Relaxed structures from a DFT study of interstitial H at the C core of the basal 90° Shockley partial in SiC (P63mc)

They can include metastable forms and reference structures, such as a clean host or a free molecule. Learned potentials proposed many of the starting structures, and made any amorphous part.

The defect in the dipole's cell (C448HSi448, charge +1), relaxed in r2SCAN:
897
Lattice="19.5304 -20.1947 -1.4829 17.7455 20.1947 1.5496 0 0 12.3107" pbc="T T T"
C 7.011 -2.975 -0.079
Si 5.33 -2.256 -0.104
C 19.1 -17.97 -0.039
Si 20.894 -17.345 -0.04
C 20.979 -15.451 -0.016
C 15.686 -15.426 -0.017
Si 17.458 -14.802 -0.012
Si 22.767 -14.824 -0.01
C 17.497 -12.909 0.011
C 22.811 -12.92 0.017
Si 15.733 -12.278 0.013
Si 21.036 -12.285 0.017
Si 26.381 -12.308 0.04
C 10.427 -10.416 0.026
C 15.734 -10.398 0.034
C 21.049 -10.391 0.038
C 26.396 -10.395 0.048
Si 13.961 -9.782 0.035
Si 19.269 -9.76 0.041
Si 24.615 -9.744 0.047
C 8.647 -7.951 0.008
C 29.971 -7.825 0.049
Si 10.419 -7.36 0.042
C 31.811 -5.318 0.026
Si 6.933 -4.853 -0.029
Si 28.178 -4.574 0.035
C 33.735 -2.812 -0.01
C 28.168 -2.602 0.001
Si 31.966 -2.15 -0.025
C 13.94 -7.903 0.055
C 19.249 -7.864 0.062
C 24.614 -7.83 0.064
Si 15.696 -7.263 0.063
Si 21.02 -7.23 0.067
Si 26.397 -7.175 0.065
C 10.412 -5.508 0.068
C 15.646 -5.379 0.09
C 20.967 -5.339 0.09
C 26.382 -5.256 0.08
Si 12.14 -4.825 0.091
Si 17.394 -4.731 0.095
Si 22.737 -4.692 0.097
C 12.088 -2.937 0.144
C 17.28 -2.837 0.121
C 22.62 -2.799 0.128
Si 15.487 -2.226 0.133
Si 20.794 -2.188 0.123
Si 26.224 -2.075 0.133
C 20.577 -0.304 0.143
Si 18.773 0.321 0.134
Si 10.327 -2.408 0.17
C 15.258 -0.338 0.162
Si 13.435 0.265 0.212
Si 24.047 0.369 0.198
C 25.841 -0.22 0.302
C 9.913 -0.552 0.491
H 10.224 1.855 0.845
C 8.319 -0.542 1.101
C 29.62 -0.196 1.302
C 4.436 -2.874 1.447
Si 7.89 -2.39 1.447
Si 2.711 -2.215 1.448
C 2.932 -0.317 1.406
Si 4.757 0.291 1.362
Si 31.41 0.385 1.423
C 4.935 2.185 1.421
Si 6.758 2.783 1.439
Si 18.24 -17.333 1.502
C 23.651 -15.47 1.524
C 18.325 -15.442 1.523
Si 14.83 -14.778 1.526
Si 20.104 -14.811 1.527
C 14.855 -12.895 1.549
Si 7.765 -7.353 1.541
C 7.779 -5.495 1.524
C 30.998 -2.76 1.528
Si 34.668 -2.186 1.522
Si 29.208 -2.051 1.499
C 34.879 -0.292 1.485
Si 36.681 0.332 1.496
C 31.584 2.274 1.496
Si 33.357 2.881 1.509
Si 28.165 3.02 1.525
C 6.81 4.682 1.484
C 28.177 4.868 1.541
Si 29.946 5.449 1.538
C 8.632 7.22 1.55
C 12.204 9.776 1.548
Si 10.428 10.441 1.541
C 15.798 12.309 1.529
C 21.098 12.284 1.534
Si 17.583 12.931 1.527
Si 22.87 12.886 1.536
Si 12.241 12.976 1.526
C 17.643 14.824 1.504
C 22.908 14.765 1.512
Si 14.098 15.485 1.501
Si 19.433 15.451 1.5
C 19.553 17.349 1.467
Si 17.808 17.995 1.467
C 20.148 -12.913 1.551
C 25.484 -12.943 1.571
Si 13.089 -12.274 1.551
Si 18.379 -12.283 1.554
Si 23.706 -12.291 1.562
C 13.086 -10.407 1.57
C 18.386 -10.395 1.575
C 23.722 -10.388 1.581
Si 11.311 -9.809 1.568
Si 16.611 -9.767 1.577
Si 21.938 -9.753 1.582
Si 27.289 -9.744 1.591
C 11.301 -7.947 1.581
C 16.587 -7.877 1.599
C 21.926 -7.85 1.602
C 27.295 -7.818 1.599
Si 13.054 -7.303 1.596
Si 18.351 -7.245 1.605
Si 23.705 -7.208 1.607
Si 29.078 -7.169 1.587
C 13.021 -5.428 1.626
C 18.295 -5.357 1.629
C 23.664 -5.31 1.628
C 29.091 -5.236 1.575
Si 9.541 -4.921 1.607
Si 14.758 -4.762 1.636
Si 20.054 -4.715 1.634
Si 30.923 -4.66 1.561
Si 25.444 -4.645 1.631
C 21.249 2.229 1.65
C 26.429 2.389 1.64
Si 17.707 2.836 1.644
Si 22.987 2.876 1.648
C 12.235 4.662 1.605
C 17.615 4.725 1.614
C 22.92 4.76 1.612
Si 8.605 5.298 1.565
Si 14.027 5.334 1.605
Si 19.381 5.365 1.609
Si 24.663 5.43 1.597
C 13.99 7.238 1.579
C 19.338 7.257 1.585
C 24.641 7.301 1.579
C 29.952 7.319 1.559
Si 12.204 7.866 1.57
Si 17.559 7.88 1.579
Si 22.868 7.894 1.581
Si 28.178 7.92 1.564
C 17.549 9.77 1.557
C 22.855 9.766 1.564
Si 15.776 10.408 1.55
Si 21.088 10.396 1.557
Si 26.396 10.379 1.568
C 9.557 -3.085 1.677
C 14.663 -2.871 1.671
C 19.935 -2.822 1.659
C 25.35 -2.746 1.669
Si 12.886 -2.288 1.696
Si 18.129 -2.205 1.661
Si 23.487 -2.157 1.671
C 17.924 -0.318 1.676
C 23.219 -0.279 1.723
Si 16.115 0.305 1.691
Si 21.42 0.337 1.686
C 15.942 2.199 1.657
Si 12.38 2.767 1.686
C 12.612 -0.413 1.789
Si 26.623 0.544 1.884
C 10.656 1.982 1.854
Si 10.768 0.079 1.982
Si 7.492 0.2 2.748
Si 28.831 0.547 2.805
C 5.623 -0.36 2.871
C 19.1 -17.971 3.038
Si 20.895 -17.345 3.036
Si 6.933 -4.856 3.048
C 7.01 -2.98 2.996
Si 5.331 -2.257 2.975
C 32.236 -0.264 2.975
Si 2.07 0.32 2.954
Si 34.034 0.348 3.019
C 7.686 2.103 2.951
C 2.238 2.213 2.975
C 34.203 2.238 3.045
C 29.007 2.394 3.042
Si 4.047 2.828 2.971
Si 30.765 2.942 3.043
Si 5.918 5.339 3.03
C 14.975 14.84 3.043
C 20.288 14.807 3.044
Si 22.068 15.421 3.042
Si 16.777 15.465 3.039
C 16.894 17.363 3.012
C 20.979 -15.451 3.061
C 15.686 -15.426 3.061
Si 17.458 -14.802 3.065
Si 22.767 -14.824 3.067
C 17.497 -12.909 3.088
C 22.81 -12.92 3.094
Si 15.733 -12.278 3.091
Si 21.036 -12.285 3.094
Si 26.384 -12.31 3.117
C 10.427 -10.417 3.104
C 15.734 -10.398 3.112
C 21.049 -10.391 3.116
C 26.397 -10.395 3.125
Si 13.961 -9.782 3.113
Si 19.269 -9.76 3.118
Si 24.616 -9.745 3.124
C 8.646 -7.953 3.086
C 13.94 -7.903 3.133
C 19.249 -7.864 3.14
C 24.614 -7.83 3.142
C 29.971 -7.825 3.127
Si 10.419 -7.362 3.119
Si 15.696 -7.264 3.143
Si 21.02 -7.231 3.145
Si 26.397 -7.175 3.142
C 10.41 -5.511 3.146
C 31.812 -5.317 3.103
Si 28.178 -4.574 3.113
C 33.735 -2.812 3.068
C 28.168 -2.602 3.078
Si 31.966 -2.15 3.053
C 9.526 4.617 3.104
C 25.544 4.831 3.137
C 30.81 4.815 3.071
Si 11.321 5.296 3.134
Si 16.714 5.355 3.147
Si 22.031 5.381 3.147
Si 27.299 5.465 3.091
C 11.308 7.216 3.108
C 16.67 7.252 3.122
C 21.994 7.267 3.123
C 27.293 7.326 3.101
Si 9.53 7.87 3.091
Si 14.886 7.873 3.116
Si 20.219 7.883 3.12
Si 25.518 7.911 3.114
C 9.535 9.788 3.079
C 14.88 9.771 3.092
C 20.206 9.767 3.099
C 25.509 9.773 3.108
Si 13.104 10.417 3.085
Si 18.437 10.403 3.092
Si 23.736 10.385 3.1
C 13.125 12.328 3.068
C 18.456 12.299 3.069
C 23.738 12.259 3.081
Si 14.919 12.945 3.064
Si 20.233 12.917 3.068
C 15.646 -5.38 3.17
C 20.967 -5.339 3.168
C 26.382 -5.256 3.158
Si 12.141 -4.832 3.171
Si 17.394 -4.731 3.174
Si 22.737 -4.693 3.174
C 12.088 -2.948 3.223
C 17.282 -2.838 3.2
C 22.621 -2.799 3.205
Si 15.491 -2.227 3.212
Si 20.795 -2.188 3.201
Si 26.224 -2.075 3.211
C 15.27 -0.34 3.243
C 20.578 -0.305 3.221
Si 18.774 0.321 3.213
C 13.282 2.164 3.228
C 18.607 2.214 3.188
C 23.866 2.259 3.193
Si 9.532 2.686 3.177
Si 15.045 2.818 3.201
Si 20.36 2.851 3.184
Si 25.569 2.97 3.177
C 14.938 4.709 3.152
C 20.275 4.737 3.153
Si 10.323 -2.443 3.258
Si 13.455 0.266 3.297
Si 24.047 0.369 3.276
C 25.841 -0.221 3.38
C 9.905 -0.612 3.569
C 8.316 -0.568 4.178
C 29.62 -0.196 4.379
Si 4.756 0.291 4.438
C 4.436 -2.876 4.525
Si 7.886 -2.402 4.525
Si 2.711 -2.215 4.526
C 2.931 -0.318 4.484
Si 31.41 0.385 4.5
C 4.936 2.183 4.498
Si 6.769 2.769 4.507
C 19.554 17.349 4.545
Si 17.809 17.995 4.545
C 18.006 19.891 4.517
Si 18.24 -17.333 4.579
C 23.651 -15.47 4.599
C 18.324 -15.442 4.6
Si 14.83 -14.778 4.604
Si 20.103 -14.811 4.603
C 14.855 -12.895 4.626
C 20.147 -12.913 4.628
C 25.484 -12.943 4.646
Si 13.089 -12.274 4.629
Si 18.379 -12.283 4.631
Si 23.706 -12.291 4.639
C 13.086 -10.407 4.648
Si 11.311 -9.81 4.646
Si 7.764 -7.356 4.618
C 7.775 -5.499 4.602
Si 30.923 -4.659 4.639
C 30.998 -2.76 4.605
Si 34.668 -2.186 4.6
Si 29.208 -2.051 4.577
C 34.879 -0.292 4.563
Si 36.681 0.332 4.573
C 31.584 2.274 4.574
Si 33.357 2.881 4.586
Si 28.165 3.02 4.603
C 6.816 4.677 4.561
C 28.177 4.868 4.619
Si 8.621 5.29 4.63
Si 29.946 5.449 4.616
C 8.633 7.219 4.625
C 29.952 7.319 4.637
Si 12.204 7.866 4.646
Si 28.178 7.919 4.641
C 12.204 9.777 4.626
C 17.549 9.771 4.635
C 22.854 9.766 4.641
Si 10.429 10.441 4.618
Si 15.776 10.408 4.628
Si 21.087 10.396 4.635
Si 26.395 10.378 4.645
C 15.798 12.309 4.606
C 21.098 12.283 4.612
Si 17.583 12.931 4.604
Si 22.869 12.885 4.614
Si 12.241 12.976 4.604
C 17.643 14.824 4.582
C 22.907 14.763 4.59
Si 14.098 15.485 4.579
Si 19.433 15.451 4.577
C 18.386 -10.395 4.653
C 23.722 -10.388 4.658
Si 16.611 -9.767 4.655
Si 21.938 -9.753 4.659
Si 27.289 -9.743 4.668
C 11.301 -7.947 4.659
C 16.587 -7.877 4.678
C 21.926 -7.85 4.68
C 27.294 -7.817 4.677
Si 13.054 -7.304 4.675
Si 18.351 -7.245 4.683
Si 23.704 -7.208 4.684
Si 29.078 -7.168 4.665
C 13.02 -5.43 4.705
C 18.295 -5.357 4.708
C 23.664 -5.31 4.706
C 29.091 -5.235 4.653
Si 9.538 -4.932 4.69
Si 14.754 -4.758 4.713
Si 20.054 -4.715 4.712
Si 25.444 -4.644 4.709
C 14.655 -2.863 4.747
C 19.936 -2.822 4.738
C 25.351 -2.746 4.747
Si 18.13 -2.204 4.74
Si 23.487 -2.157 4.749
C 10.513 2.078 4.74
C 15.951 2.2 4.741
C 21.249 2.229 4.728
C 26.429 2.389 4.717
Si 12.314 2.766 4.737
Si 17.711 2.837 4.726
Si 22.988 2.876 4.726
C 12.237 4.668 4.681
C 17.616 4.726 4.692
C 22.92 4.76 4.69
Si 14.024 5.332 4.683
Si 19.381 5.365 4.688
Si 24.663 5.43 4.675
C 13.99 7.238 4.656
C 19.338 7.258 4.662
C 24.641 7.3 4.657
Si 17.559 7.88 4.658
Si 22.868 7.893 4.658
C 9.55 -3.104 4.762
Si 12.873 -2.269 4.77
C 17.926 -0.318 4.755
C 23.219 -0.279 4.801
Si 16.119 0.306 4.772
Si 21.42 0.338 4.764
C 12.585 -0.382 4.854
Si 10.713 0.172 4.992
Si 26.623 0.544 4.962
Si 7.49 0.2 5.824
C 5.62 -0.361 5.948
Si 28.831 0.548 5.883
Si 2.069 0.32 6.031
C 7.683 2.104 6.033
Si 4.046 2.828 6.043
C 19.099 -17.971 6.115
Si 20.892 -17.345 6.112
C 20.978 -15.451 6.138
C 15.686 -15.426 6.138
Si 17.458 -14.802 6.143
Si 22.765 -14.823 6.141
Si 6.932 -4.857 6.126
C 7.008 -2.982 6.076
C 33.735 -2.812 6.145
Si 5.33 -2.257 6.052
Si 31.966 -2.15 6.13
C 32.236 -0.264 6.053
Si 34.033 0.348 6.096
C 2.236 2.213 6.052
C 34.203 2.238 6.122
C 29.007 2.394 6.12
Si 30.765 2.942 6.121
C 30.81 4.815 6.149
Si 5.92 5.338 6.1
C 13.125 12.328 6.145
C 18.456 12.299 6.147
Si 14.919 12.945 6.142
Si 20.232 12.917 6.146
C 14.975 14.84 6.121
C 20.288 14.807 6.122
Si 22.068 15.42 6.119
Si 16.777 15.465 6.117
C 16.894 17.363 6.089
C 17.497 -12.909 6.166
C 22.81 -12.919 6.171
Si 15.733 -12.278 6.169
Si 21.035 -12.284 6.172
Si 26.382 -12.306 6.192
C 10.427 -10.417 6.182
C 15.734 -10.398 6.19
C 21.049 -10.39 6.194
C 26.396 -10.393 6.202
Si 13.961 -9.782 6.191
Si 19.269 -9.76 6.196
Si 24.615 -9.743 6.201
C 8.646 -7.953 6.164
C 13.94 -7.903 6.212
C 19.249 -7.864 6.218
C 24.614 -7.829 6.219
C 29.971 -7.824 6.204
Si 10.419 -7.363 6.198
Si 15.696 -7.262 6.22
Si 21.02 -7.23 6.223
Si 26.397 -7.174 6.22
C 10.412 -5.513 6.226
C 15.645 -5.377 6.247
C 20.968 -5.339 6.246
C 26.382 -5.255 6.236
C 31.812 -5.317 6.181
Si 12.139 -4.826 6.247
Si 28.178 -4.574 6.19
C 28.168 -2.602 6.156
Si 9.54 2.693 6.213
C 9.524 4.626 6.186
C 14.935 4.708 6.229
C 20.275 4.737 6.231
C 25.544 4.831 6.215
Si 11.319 5.299 6.207
Si 16.712 5.354 6.225
Si 22.031 5.381 6.225
Si 27.299 5.465 6.169
C 11.308 7.22 6.185
C 16.67 7.251 6.199
C 21.994 7.267 6.201
C 27.293 7.326 6.179
Si 9.529 7.871 6.165
Si 14.885 7.874 6.192
Si 20.219 7.883 6.198
Si 25.518 7.911 6.192
C 9.535 9.79 6.156
C 14.88 9.771 6.17
C 20.206 9.767 6.177
C 25.509 9.772 6.186
Si 13.104 10.418 6.162
Si 18.437 10.403 6.17
Si 23.736 10.384 6.178
C 23.736 12.257 6.158
Si 17.393 -4.73 6.251
Si 22.737 -4.692 6.252
C 12.083 -2.938 6.297
C 17.279 -2.837 6.277
C 22.621 -2.799 6.283
Si 10.32 -2.417 6.322
Si 15.485 -2.223 6.288
Si 20.795 -2.188 6.279
Si 26.224 -2.075 6.288
C 15.259 -0.336 6.317
C 20.578 -0.304 6.299
Si 18.775 0.321 6.292
C 13.249 2.168 6.288
C 18.609 2.214 6.269
C 23.866 2.259 6.271
Si 15.026 2.817 6.269
Si 20.36 2.851 6.263
Si 25.569 2.97 6.254
Si 13.435 0.275 6.365
Si 24.047 0.369 6.354
C 25.841 -0.22 6.458
C 9.896 -0.579 6.621
C 8.309 -0.559 7.258
C 29.62 -0.196 7.457
Si 4.754 0.291 7.513
C 4.435 -2.876 7.603
Si 7.888 -2.396 7.601
Si 2.71 -2.215 7.604
C 2.929 -0.318 7.561
C 34.878 -0.292 7.64
Si 31.41 0.385 7.578
C 4.929 2.185 7.574
Si 6.761 2.772 7.571
C 6.812 4.68 7.636
C 19.553 17.349 7.622
Si 17.808 17.995 7.622
C 18.005 19.891 7.594
Si 18.24 -17.333 7.657
C 23.646 -15.469 7.675
C 18.325 -15.442 7.678
Si 14.83 -14.778 7.681
Si 20.104 -14.811 7.681
C 14.855 -12.895 7.704
C 20.148 -12.913 7.706
C 25.481 -12.938 7.722
Si 13.089 -12.274 7.707
Si 18.379 -12.283 7.709
Si 23.703 -12.289 7.715
C 13.086 -10.407 7.725
C 18.386 -10.395 7.73
C 23.721 -10.386 7.736
Si 11.312 -9.809 7.724
Si 16.611 -9.766 7.733
Si 21.937 -9.752 7.737
Si 27.287 -9.74 7.745
C 11.301 -7.947 7.738
Si 7.765 -7.353 7.696
Si 29.078 -7.168 7.743
C 7.778 -5.495 7.68
C 29.092 -5.235 7.731
Si 30.923 -4.659 7.717
C 30.998 -2.76 7.683
Si 34.668 -2.186 7.678
Si 29.208 -2.051 7.654
Si 36.68 0.332 7.651
C 31.584 2.274 7.652
Si 33.357 2.881 7.664
Si 28.165 3.02 7.681
C 28.177 4.868 7.696
Si 8.615 5.3 7.694
Si 29.946 5.449 7.694
C 8.631 7.225 7.701
C 13.989 7.239 7.734
C 19.338 7.257 7.74
C 24.641 7.3 7.735
C 29.952 7.319 7.715
Si 12.204 7.868 7.721
Si 17.559 7.88 7.735
Si 22.868 7.893 7.736
Si 28.178 7.92 7.719
C 12.204 9.778 7.703
C 17.549 9.77 7.713
C 22.854 9.766 7.72
Si 10.429 10.443 7.694
Si 15.776 10.408 7.705
Si 21.087 10.396 7.712
Si 26.395 10.378 7.723
C 15.798 12.309 7.684
C 21.098 12.283 7.69
Si 17.583 12.931 7.682
Si 22.869 12.885 7.692
Si 12.241 12.976 7.681
C 17.643 14.824 7.66
C 22.906 14.763 7.668
Si 14.098 15.485 7.656
Si 19.433 15.451 7.655
C 16.587 -7.877 7.755
C 21.926 -7.85 7.758
C 27.294 -7.816 7.755
Si 13.053 -7.302 7.753
Si 18.351 -7.244 7.76
Si 23.704 -7.207 7.762
C 13.019 -5.426 7.782
C 18.294 -5.356 7.785
C 23.664 -5.31 7.784
Si 9.541 -4.922 7.764
Si 14.753 -4.756 7.79
Si 20.053 -4.714 7.79
Si 25.444 -4.644 7.786
C 9.555 -3.089 7.833
C 14.652 -2.861 7.824
C 19.934 -2.821 7.815
C 25.351 -2.746 7.825
Si 12.87 -2.265 7.845
Si 18.127 -2.203 7.817
Si 23.487 -2.157 7.826
C 17.921 -0.317 7.832
Si 16.11 0.307 7.847
Si 21.421 0.338 7.842
C 10.511 2.082 7.794
C 15.938 2.2 7.814
C 21.25 2.229 7.806
C 26.429 2.389 7.795
Si 12.308 2.771 7.807
Si 17.704 2.836 7.802
Si 22.988 2.876 7.804
C 12.234 4.672 7.759
C 17.614 4.725 7.769
C 22.92 4.76 7.768
Si 14.022 5.333 7.759
Si 19.38 5.365 7.765
Si 24.663 5.43 7.753
C 12.578 -0.378 7.93
C 23.219 -0.279 7.879
Si 26.623 0.544 8.039
Si 10.709 0.179 8.056
Si 7.485 0.202 8.896
C 5.618 -0.359 9.025
Si 28.832 0.547 8.961
Si 5.33 -2.256 9.129
C 32.236 -0.264 9.13
Si 2.067 0.32 9.108
C 7.668 2.109 9.103
C 2.231 2.213 9.128
Si 4.035 2.83 9.114
C 19.1 -17.97 9.194
Si 20.893 -17.345 9.192
C 20.979 -15.451 9.216
C 15.687 -15.426 9.216
Si 17.458 -14.802 9.221
Si 22.766 -14.823 9.22
C 17.497 -12.909 9.244
C 22.811 -12.919 9.25
Si 15.733 -12.277 9.246
Si 21.035 -12.285 9.25
C 8.647 -7.951 9.242
Si 6.933 -4.854 9.204
C 7.01 -2.978 9.153
C 33.735 -2.812 9.223
C 28.169 -2.602 9.234
Si 31.966 -2.15 9.208
Si 34.034 0.348 9.174
C 34.203 2.238 9.2
C 29.007 2.394 9.197
Si 9.519 2.707 9.234
Si 30.765 2.942 9.199
C 30.81 4.815 9.227
Si 5.911 5.346 9.169
Si 27.299 5.465 9.247
Si 9.529 7.88 9.237
C 9.534 9.794 9.233
C 14.88 9.772 9.248
Si 13.104 10.418 9.24
Si 18.437 10.403 9.248
C 13.125 12.328 9.223
C 18.456 12.299 9.225
C 23.738 12.259 9.236
Si 14.919 12.945 9.22
Si 20.232 12.917 9.224
C 14.974 14.84 9.199
C 20.287 14.807 9.2
Si 22.067 15.42 9.197
Si 16.777 15.465 9.194
C 16.894 17.362 9.167
Si 26.374 -12.299 9.27
C 10.427 -10.417 9.259
C 15.734 -10.398 9.267
C 21.049 -10.39 9.271
C 26.394 -10.39 9.28
Si 13.961 -9.781 9.268
Si 19.269 -9.76 9.274
Si 24.613 -9.742 9.279
C 13.94 -7.902 9.289
C 19.249 -7.864 9.295
C 24.613 -7.828 9.297
C 29.971 -7.824 9.283
Si 10.419 -7.359 9.276
Si 15.696 -7.261 9.297
Si 21.02 -7.23 9.3
Si 26.397 -7.174 9.298
C 10.411 -5.507 9.302
C 15.644 -5.376 9.324
C 20.967 -5.339 9.323
C 26.382 -5.255 9.314
C 31.812 -5.317 9.259
Si 12.139 -4.823 9.324
Si 17.392 -4.729 9.328
Si 22.737 -4.692 9.33
Si 28.178 -4.574 9.268
C 18.606 2.214 9.344
C 23.866 2.259 9.349
Si 15.022 2.817 9.346
Si 20.359 2.851 9.339
Si 25.569 2.97 9.332
C 9.516 4.638 9.257
C 14.933 4.709 9.306
C 20.275 4.737 9.309
C 25.544 4.831 9.293
Si 11.319 5.305 9.28
Si 16.711 5.353 9.302
Si 22.031 5.381 9.303
C 11.306 7.223 9.263
C 16.669 7.251 9.277
C 21.994 7.267 9.279
C 27.293 7.326 9.256
Si 14.885 7.874 9.269
Si 20.219 7.883 9.276
Si 25.518 7.911 9.27
C 20.206 9.767 9.255
C 25.509 9.773 9.264
Si 23.736 10.385 9.256
C 12.084 -2.934 9.375
C 17.277 -2.836 9.354
C 22.62 -2.799 9.361
Si 10.322 -2.411 9.398
Si 15.483 -2.222 9.365
Si 20.794 -2.188 9.356
Si 26.225 -2.075 9.366
C 15.254 -0.335 9.395
C 20.577 -0.304 9.376
Si 13.43 0.276 9.441
Si 18.772 0.321 9.368
Si 24.048 0.369 9.431
C 13.239 2.17 9.365
C 25.841 -0.221 9.536
C 9.897 -0.571 9.698
C 8.31 -0.553 10.334
C 29.62 -0.196 10.535
C 2.929 -0.318 10.639
Si 4.75 0.289 10.589
C 4.914 2.185 10.646
Si 6.719 2.783 10.619
Si 18.24 -17.333 10.735
C 4.436 -2.874 10.681
Si 7.888 -2.394 10.679
Si 2.71 -2.215 10.681
Si 29.208 -2.051 10.732
C 34.879 -0.292 10.718
Si 36.68 0.332 10.729
Si 31.41 0.385 10.656
C 31.585 2.274 10.729
Si 33.357 2.881 10.742
C 6.802 4.688 10.707
Si 8.591 5.339 10.744
C 17.643 14.824 10.737
C 22.907 14.764 10.745
Si 14.098 15.485 10.734
Si 19.433 15.451 10.733
C 19.553 17.349 10.7
Si 17.808 17.994 10.7
C 18.005 19.891 10.672
C 23.65 -15.469 10.756
C 18.325 -15.442 10.756
Si 14.83 -14.778 10.759
Si 20.104 -14.811 10.76
C 14.855 -12.895 10.782
C 20.148 -12.913 10.784
C 25.483 -12.94 10.802
Si 13.089 -12.274 10.784
Si 18.379 -12.283 10.787
Si 23.704 -12.29 10.795
C 13.086 -10.407 10.803
C 18.386 -10.395 10.808
C 23.722 -10.387 10.814
Si 11.311 -9.809 10.801
Si 16.611 -9.767 10.81
Si 21.938 -9.753 10.815
Si 27.288 -9.742 10.824
C 11.301 -7.946 10.814
C 16.587 -7.877 10.832
C 21.926 -7.85 10.835
C 27.294 -7.818 10.833
Si 7.766 -7.351 10.774
Si 13.053 -7.302 10.83
Si 18.351 -7.244 10.838
Si 23.704 -7.207 10.84
Si 29.078 -7.168 10.821
C 7.779 -5.492 10.758
C 29.091 -5.236 10.809
Si 9.542 -4.917 10.843
Si 30.923 -4.659 10.795
C 30.998 -2.76 10.761
Si 34.668 -2.186 10.755
Si 28.165 3.02 10.758
C 12.233 4.674 10.835
C 17.614 4.725 10.847
C 22.92 4.76 10.846
C 28.177 4.868 10.774
Si 14.025 5.335 10.837
Si 19.38 5.365 10.843
Si 24.663 5.43 10.831
Si 29.946 5.449 10.771
C 8.627 7.241 10.775
C 13.989 7.239 10.812
C 19.338 7.257 10.818
C 24.641 7.301 10.812
C 29.952 7.319 10.792
Si 12.203 7.867 10.8
Si 17.558 7.88 10.813
Si 22.868 7.894 10.814
Si 28.178 7.92 10.797
C 12.204 9.777 10.782
C 17.549 9.77 10.79
C 22.855 9.766 10.797
Si 10.428 10.442 10.773
Si 15.776 10.408 10.783
Si 21.088 10.396 10.79
Si 26.396 10.379 10.801
C 15.798 12.309 10.762
C 21.098 12.283 10.767
Si 17.583 12.931 10.76
Si 22.87 12.886 10.769
Si 12.241 12.976 10.76
C 13.019 -5.426 10.859
C 18.295 -5.356 10.862
C 23.664 -5.31 10.862
Si 14.753 -4.756 10.868
Si 20.054 -4.714 10.867
Si 25.444 -4.644 10.864
C 9.558 -3.081 10.912
C 14.652 -2.86 10.902
C 19.934 -2.822 10.892
C 25.35 -2.746 10.902
Si 12.869 -2.266 10.924
Si 18.128 -2.204 10.894
Si 23.487 -2.157 10.904
C 17.921 -0.318 10.909
Si 16.11 0.305 10.923
Si 21.42 0.338 10.919
C 10.493 2.098 10.862
C 15.938 2.199 10.889
C 21.249 2.229 10.883
C 26.429 2.389 10.873
Si 12.31 2.781 10.886
Si 17.704 2.836 10.878
Si 22.988 2.876 10.881
C 12.573 -0.373 11.01
C 23.219 -0.279 10.956
Si 10.703 0.176 11.142
Si 26.623 0.544 11.117
Si 7.487 0.192 11.968
Si 28.832 0.548 12.038
Si 9.323 2.867 12.037
C 5.621 -0.356 12.102
C 32.236 -0.264 12.208
Si 2.069 0.32 12.188
C 7.631 2.122 12.16
C 2.236 2.213 12.209
Si 4.042 2.83 12.203
C 16.894 17.363 12.245
Si 34.034 0.348 12.252
C 34.203 2.238 12.278
C 29.007 2.394 12.275
Si 30.765 2.942 12.276
C 9.502 4.671 12.323
C 30.81 4.815 12.304
Si 5.914 5.343 12.256
Si 27.299 5.465 12.324
C 11.306 7.217 12.342
C 27.293 7.326 12.334
Si 9.527 7.873 12.324
Si 14.885 7.874 12.348
Si 25.518 7.912 12.347
C 9.534 9.789 12.313
C 14.88 9.771 12.326
C 20.206 9.767 12.332
C 25.509 9.773 12.341
Si 13.104 10.418 12.318
Si 18.437 10.403 12.325
Si 23.737 10.385 12.333
C 13.125 12.328 12.301
C 18.456 12.299 12.302
C 23.738 12.26 12.314
Si 14.919 12.945 12.297
Si 20.233 12.918 12.301
C 14.974 14.84 12.277
C 20.288 14.808 12.277
Si 22.068 15.421 12.275
Si 16.777 15.465 12.272
C 13.243 2.162 12.441
C 18.606 2.214 12.42
C 23.866 2.259 12.426
Si 15.028 2.815 12.422
Si 20.359 2.851 12.416
Si 25.569 2.97 12.41
C 14.934 4.707 12.383
C 20.275 4.737 12.386
C 25.544 4.831 12.37
Si 11.333 5.301 12.361
Si 16.712 5.353 12.38
Si 22.031 5.381 12.38
C 16.669 7.251 12.355
C 21.994 7.267 12.356
Si 20.219 7.883 12.353
C 18.006 19.891 13.75
